Relaxed surfaces of HfTi2Hg4 (I4/mmm)

Miller indices refer to the conventional cell with roughly a = 3.0 Å, c = 29.0 Å. A slab's termination, or an adsorbate's site, needn't be the most stable one. Unless it was free, the lattice is the bulk crystal's, which may come from another functional.

A (001) slab (2 Hf, 8 Hg and 4 Ti atoms), relaxed in r2SCAN:
14
Lattice="3.0795 0 0 0 3.0795 0 0 0 41.7443" pbc="T T F"
Hg 1.54 1.54 7.597
Ti 0 0 9.488
Hg 1.54 1.54 11.47
Hf 0 0 13.609
Hg 1.54 1.54 15.747
Ti 0 0 17.741
Hg 1.54 1.54 19.712
Hg 0 0 22.031
Ti 1.54 1.54 24.002
Hg 0 0 25.996
Hf 1.54 1.54 28.135
Hg 0 0 30.275
Ti 1.54 1.54 32.258
Hg 0 0 34.149

A (001) slab with H added as an adsorbate (1 H, 8 Hf, 32 Hg and 16 Ti atoms, net moment 0.3 μB), relaxed in r2SCAN with the first 28 atoms held:
57
Lattice="6.159 0 0 0 6.159 0 0 0 41.7443" pbc="T T F"
Hg 1.54 1.54 6.347
Hg 4.619 1.54 6.347
Hg 1.54 4.619 6.347
Hg 4.619 4.619 6.347
Ti 0 0 8.238
Ti 3.08 0 8.238
Ti 0 3.08 8.238
Ti 3.08 3.08 8.238
Hg 1.54 1.54 10.22
Hg 4.619 1.54 10.22
Hg 1.54 4.619 10.22
Hg 4.619 4.619 10.22
Hf 0 0 12.359
Hf 3.08 0 12.359
Hf 0 3.08 12.359
Hf 3.08 3.08 12.359
Hg 1.54 1.54 14.497
Hg 4.619 1.54 14.497
Hg 1.54 4.619 14.497
Hg 4.619 4.619 14.497
Ti 0 0 16.491
Ti 3.08 0 16.491
Ti 0 3.08 16.491
Ti 3.08 3.08 16.491
Hg 1.54 1.54 18.462
Hg 4.619 1.54 18.462
Hg 1.54 4.619 18.462
Hg 4.619 4.619 18.462
Hg 0 0 20.776
Hg 3.08 0 20.78
Hg 0 3.08 20.78
Hg 3.08 3.08 20.779
Ti 1.539 1.539 22.755
Ti 4.62 1.539 22.755
Ti 1.539 4.62 22.755
Ti 4.62 4.62 22.755
Hg 0 0 24.764
Hg 3.08 0 24.77
Hg 0 3.08 24.77
Hg 3.08 3.08 24.766
Hf 1.543 1.543 26.911
Hf 4.616 1.543 26.911
Hf 1.543 4.616 26.911
Hf 4.616 4.616 26.911
Hg 0 0 28.991
Hg 3.08 0 29.078
Hg 0 3.08 29.078
Hg 3.08 3.08 29.123
Ti 1.44 1.44 31.072
Ti 4.719 1.44 31.072
Ti 1.44 4.719 31.072
Ti 4.719 4.719 31.072
Hg 3.08 3.08 32.8
Hg 3.08 0 32.954
Hg 0 3.08 32.954
Hg 0 0 33.318
H 0 0 35.008

A (001) slab with H added as an adsorbate (1 H, 8 Hf, 32 Hg and 16 Ti atoms, net moment 0.2 μB), relaxed in r2SCAN with the first 28 atoms held:
57
Lattice="6.159 0 0 0 6.159 0 0 0 41.7443" pbc="T T F"
Hg 1.54 1.54 6.347
Hg 4.619 1.54 6.347
Hg 1.54 4.619 6.347
Hg 4.619 4.619 6.347
Ti 0 0 8.238
Ti 3.08 0 8.238
Ti 0 3.08 8.238
Ti 3.08 3.08 8.238
Hg 1.54 1.54 10.22
Hg 4.619 1.54 10.22
Hg 1.54 4.619 10.22
Hg 4.619 4.619 10.22
Hf 0 0 12.359
Hf 3.08 0 12.359
Hf 0 3.08 12.359
Hf 3.08 3.08 12.359
Hg 1.54 1.54 14.497
Hg 4.619 1.54 14.497
Hg 1.54 4.619 14.497
Hg 4.619 4.619 14.497
Ti 0 0 16.491
Ti 3.08 0 16.491
Ti 0 3.08 16.491
Ti 3.08 3.08 16.491
Hg 1.54 1.54 18.462
Hg 4.619 1.54 18.462
Hg 1.54 4.619 18.462
Hg 4.619 4.619 18.462
Hg 3.081 0 20.78
Hg 6.158 0 20.78
Hg 3.08 3.08 20.781
Hg 6.158 3.08 20.781
Ti 1.54 1.539 22.754
Ti 4.619 1.539 22.759
Ti 1.54 4.62 22.754
Ti 4.619 4.62 22.759
Hg 0.006 0 24.766
Hg 3.074 0 24.766
Hg 0.006 3.08 24.767
Hg 3.074 3.08 24.767
Hf 1.54 1.543 26.926
Hf 4.619 1.543 26.896
Hf 1.54 4.616 26.926
Hf 4.619 4.616 26.896
Hg 3.1 0 29.028
Hg 6.138 0 29.028
Hg 3.107 3.08 29.095
Hg 6.131 3.08 29.095
Ti 1.54 1.487 30.995
Ti 1.54 4.672 30.995
Ti 4.619 1.404 31.125
Ti 4.619 4.755 31.125
Hg 0 3.08 32.865
Hg 3.079 3.08 32.865
Hg 0.033 0 33.124
Hg 3.047 0 33.124
H 1.54 0 34.348

A (001) slab (8 Hf, 32 Hg and 16 Ti atoms), relaxed in r2SCAN with the first 28 atoms held:
56
Lattice="6.159 0 0 0 6.159 0 0 0 41.7443" pbc="T T F"
Hg 1.54 1.54 6.347
Hg 4.619 1.54 6.347
Hg 1.54 4.619 6.347
Hg 4.619 4.619 6.347
Ti 0 0 8.238
Ti 3.08 0 8.238
Ti 0 3.08 8.238
Ti 3.08 3.08 8.238
Hg 1.54 1.54 10.22
Hg 4.619 1.54 10.22
Hg 1.54 4.619 10.22
Hg 4.619 4.619 10.22
Hf 0 0 12.359
Hf 3.08 0 12.359
Hf 0 3.08 12.359
Hf 3.08 3.08 12.359
Hg 1.54 1.54 14.497
Hg 4.619 1.54 14.497
Hg 1.54 4.619 14.497
Hg 4.619 4.619 14.497
Ti 0 0 16.491
Ti 3.08 0 16.491
Ti 0 3.08 16.491
Ti 3.08 3.08 16.491
Hg 1.54 1.54 18.462
Hg 4.619 1.54 18.462
Hg 1.54 4.619 18.462
Hg 4.619 4.619 18.462
Hg 0 0 20.78
Hg 3.08 0 20.78
Hg 0 3.08 20.78
Hg 3.08 3.08 20.78
Ti 1.54 1.54 22.754
Ti 4.619 1.54 22.754
Ti 1.54 4.619 22.754
Ti 4.619 4.619 22.754
Hg 0 0 24.759
Hg 3.08 0 24.762
Hg 0 3.08 24.762
Hg 3.08 3.08 24.765
Hf 1.539 1.539 26.907
Hf 4.62 1.539 26.907
Hf 1.539 4.62 26.907
Hf 4.62 4.62 26.907
Hg 0 0 29.048
Hg 3.08 0 29.054
Hg 0 3.08 29.054
Hg 3.08 3.08 29.057
Ti 1.531 1.531 31.049
Ti 4.628 1.531 31.049
Ti 1.531 4.628 31.049
Ti 4.628 4.628 31.049
Hg 3.08 0 32.94
Hg 0 3.08 32.94
Hg 3.08 3.08 32.925
Hg 0 0 32.961

A (001) slab with OH added as an adsorbate (1 H, 8 Hf, 32 Hg, 1 O and 16 Ti atoms), relaxed in r2SCAN with the first 28 atoms held:
58
Lattice="6.159 0 0 0 6.159 0 0 0 41.7443" pbc="T T F"
Hg 1.54 1.54 6.347
Hg 4.619 1.54 6.347
Hg 1.54 4.619 6.347
Hg 4.619 4.619 6.347
Ti 0 0 8.238
Ti 3.08 0 8.238
Ti 0 3.08 8.238
Ti 3.08 3.08 8.238
Hg 1.54 1.54 10.22
Hg 4.619 1.54 10.22
Hg 1.54 4.619 10.22
Hg 4.619 4.619 10.22
Hf 0 0 12.359
Hf 3.08 0 12.359
Hf 0 3.08 12.359
Hf 3.08 3.08 12.359
Hg 1.54 1.54 14.497
Hg 4.619 1.54 14.497
Hg 1.54 4.619 14.497
Hg 4.619 4.619 14.497
Ti 0 0 16.491
Ti 3.08 0 16.491
Ti 0 3.08 16.491
Ti 3.08 3.08 16.491
Hg 1.54 1.54 18.462
Hg 4.619 1.54 18.462
Hg 1.54 4.619 18.462
Hg 4.619 4.619 18.462
Hg 0.011 3.075 20.782
Hg 3.09 3.075 20.784
Hg 0.011 6.153 20.782
Hg 3.09 6.153 20.784
Ti 1.55 1.534 22.757
Ti 4.632 1.534 22.757
Ti 1.55 4.614 22.761
Ti 4.632 4.614 22.761
Hg 0.013 3.07 24.771
Hg 3.092 3.07 24.771
Hg 0.013 6.157 24.771
Hg 3.092 6.157 24.771
Hf 1.556 1.534 26.926
Hf 4.629 1.534 26.925
Hf 1.556 4.613 26.905
Hf 4.629 4.613 26.904
Hg 0.012 3.088 29.036
Hg 0.012 6.139 29.037
Hg 3.094 3.092 29.101
Hg 3.094 6.134 29.101
Ti 1.479 1.534 31.023
Ti 4.711 1.534 31.032
Ti 1.425 4.613 31.111
Ti 4.762 4.613 31.12
Hg 3.088 0.002 32.857
Hg 3.088 3.065 32.859
Hg 0.011 3.095 33.129
Hg 0.012 6.131 33.128
O 0.161 1.533 34.803
H 5.515 1.531 35.333

A (001) slab with OH added as an adsorbate (1 H, 8 Hf, 32 Hg, 1 O and 16 Ti atoms, net moment 0.3 μB), relaxed in r2SCAN with the first 28 atoms held:
58
Lattice="6.159 0 0 0 6.159 0 0 0 41.7443" pbc="T T F"
Hg 1.54 1.54 6.347
Hg 4.619 1.54 6.347
Hg 1.54 4.619 6.347
Hg 4.619 4.619 6.347
Ti 0 0 8.238
Ti 3.08 0 8.238
Ti 0 3.08 8.238
Ti 3.08 3.08 8.238
Hg 1.54 1.54 10.22
Hg 4.619 1.54 10.22
Hg 1.54 4.619 10.22
Hg 4.619 4.619 10.22
Hf 0 0 12.359
Hf 3.08 0 12.359
Hf 0 3.08 12.359
Hf 3.08 3.08 12.359
Hg 1.54 1.54 14.497
Hg 4.619 1.54 14.497
Hg 1.54 4.619 14.497
Hg 4.619 4.619 14.497
Ti 0 0 16.491
Ti 3.08 0 16.491
Ti 0 3.08 16.491
Ti 3.08 3.08 16.491
Hg 1.54 1.54 18.462
Hg 4.619 1.54 18.462
Hg 1.54 4.619 18.462
Hg 4.619 4.619 18.462
Hg 3.077 3.077 20.781
Hg 6.156 3.077 20.781
Hg 3.077 6.156 20.781
Hg 6.155 6.155 20.78
Ti 1.536 1.536 22.753
Ti 4.617 1.537 22.757
Ti 1.537 4.617 22.757
Ti 4.617 4.617 22.76
Hg 0 0 24.768
Hg 3.073 0.001 24.769
Hg 0.001 3.073 24.769
Hg 3.073 3.073 24.768
Hf 1.539 1.539 26.929
Hf 4.616 1.537 26.912
Hf 1.537 4.616 26.912
Hf 4.615 4.615 26.895
Hg 6.142 6.142 29.041
Hg 3.089 3.089 29.086
Hg 6.137 3.093 29.07
Hg 3.093 6.137 29.07
Ti 1.509 1.509 30.989
Ti 4.638 1.505 31.063
Ti 1.505 4.638 31.063
Ti 4.677 4.677 31.156
Hg 3.078 3.078 32.906
Hg 3.038 0.03 33.018
Hg 0.03 3.038 33.018
Hg 6.097 6.097 33.101
O 1.141 1.141 34.613
H 0.936 0.936 35.533

A (001) slab with OH added as an adsorbate (1 H, 8 Hf, 32 Hg, 1 O and 16 Ti atoms, net moment 0.4 μB), relaxed in r2SCAN with the first 28 atoms held:
58
Lattice="6.159 0 0 0 6.159 0 0 0 41.7443" pbc="T T F"
Hg 1.54 1.54 6.347
Hg 4.619 1.54 6.347
Hg 1.54 4.619 6.347
Hg 4.619 4.619 6.347
Ti 0 0 8.238
Ti 3.08 0 8.238
Ti 0 3.08 8.238
Ti 3.08 3.08 8.238
Hg 1.54 1.54 10.22
Hg 4.619 1.54 10.22
Hg 1.54 4.619 10.22
Hg 4.619 4.619 10.22
Hf 0 0 12.359
Hf 3.08 0 12.359
Hf 0 3.08 12.359
Hf 3.08 3.08 12.359
Hg 1.54 1.54 14.497
Hg 4.619 1.54 14.497
Hg 1.54 4.619 14.497
Hg 4.619 4.619 14.497
Ti 0 0 16.491
Ti 3.08 0 16.491
Ti 0 3.08 16.491
Ti 3.08 3.08 16.491
Hg 1.54 1.54 18.462
Hg 4.619 1.54 18.462
Hg 1.54 4.619 18.462
Hg 4.619 4.619 18.462
Hg 3.08 3.08 20.785
Hg 6.158 3.08 20.785
Hg 3.08 6.158 20.785
Hg 6.158 6.158 20.785
Ti 1.54 1.54 22.759
Ti 4.619 1.54 22.764
Ti 1.54 4.619 22.764
Ti 4.619 4.619 22.768
Hg 0.004 0.004 24.777
Hg 3.075 0.004 24.777
Hg 0.004 3.075 24.777
Hg 3.075 3.075 24.777
Hf 1.54 1.54 26.943
Hf 4.619 1.54 26.922
Hf 1.54 4.619 26.922
Hf 4.619 4.619 26.9
Hg 3.1 3.1 29.077
Hg 6.138 3.1 29.077
Hg 3.1 6.138 29.077
Hg 6.138 6.138 29.077
Ti 1.54 1.54 30.978
Ti 4.619 1.54 31.075
Ti 1.54 4.619 31.075
Ti 4.619 4.619 31.19
Hg 0.008 0.008 33.031
Hg 3.071 0.008 33.031
Hg 0.008 3.071 33.031
Hg 3.071 3.071 33.031
O 1.54 1.54 34.494
H 1.54 1.54 35.462
